Relaxed crystal structures

BeFeN2 (I-42d), relaxed in r2SCAN:
{"group": "I-42d", "cell": {"a": 4.14, "c": 8.271}, "sites": [["Be", "4a", 0, 0, 0], ["Fe", "4b", 0, 0, 0.5], ["N", "8d", 0.2332, 0.25, 0.125]]}

LiTcN2 (R3m), relaxed in r2SCAN:
{"group": "R3m", "cell": {"a": 2.789, "c": 16.133}, "sites": [["Tc", "3a", 0, 0, 0], ["N", "3a", 0, 0, 0.2555], ["N", "3a", 0, 0, 0.4109], ["Li", "3a", 0, 0, 0.8313]]}

BeCrN2 (R3m), relaxed in PBEsol:
{"group": "R3m", "cell": {"a": 2.666, "c": 14.595}, "sites": [["Cr", "3a", 0, 0, 0], ["N", "3a", 0, 0, 0.2463], ["N", "3a", 0, 0, 0.4127], ["Be", "3a", 0, 0, 0.5247]]}

ZnMoN2 (P-6m2), relaxed in r2SCAN:
{"group": "P-6m2", "cell": {"a": 2.94, "c": 6.088}, "sites": [["Mo", "1c", "1/3", "2/3", 0], ["N", "2g", 0, 0, 0.199], ["Zn", "1b", 0, 0, 0.5]]}

CuTcN2 (P-6m2), relaxed in r2SCAN:
{"group": "P-6m2", "cell": {"a": 2.806, "c": 6.171}, "sites": [["Tc", "1c", "1/3", "2/3", 0], ["N", "2g", 0, 0, 0.1993], ["Cu", "1b", 0, 0, 0.5]]}
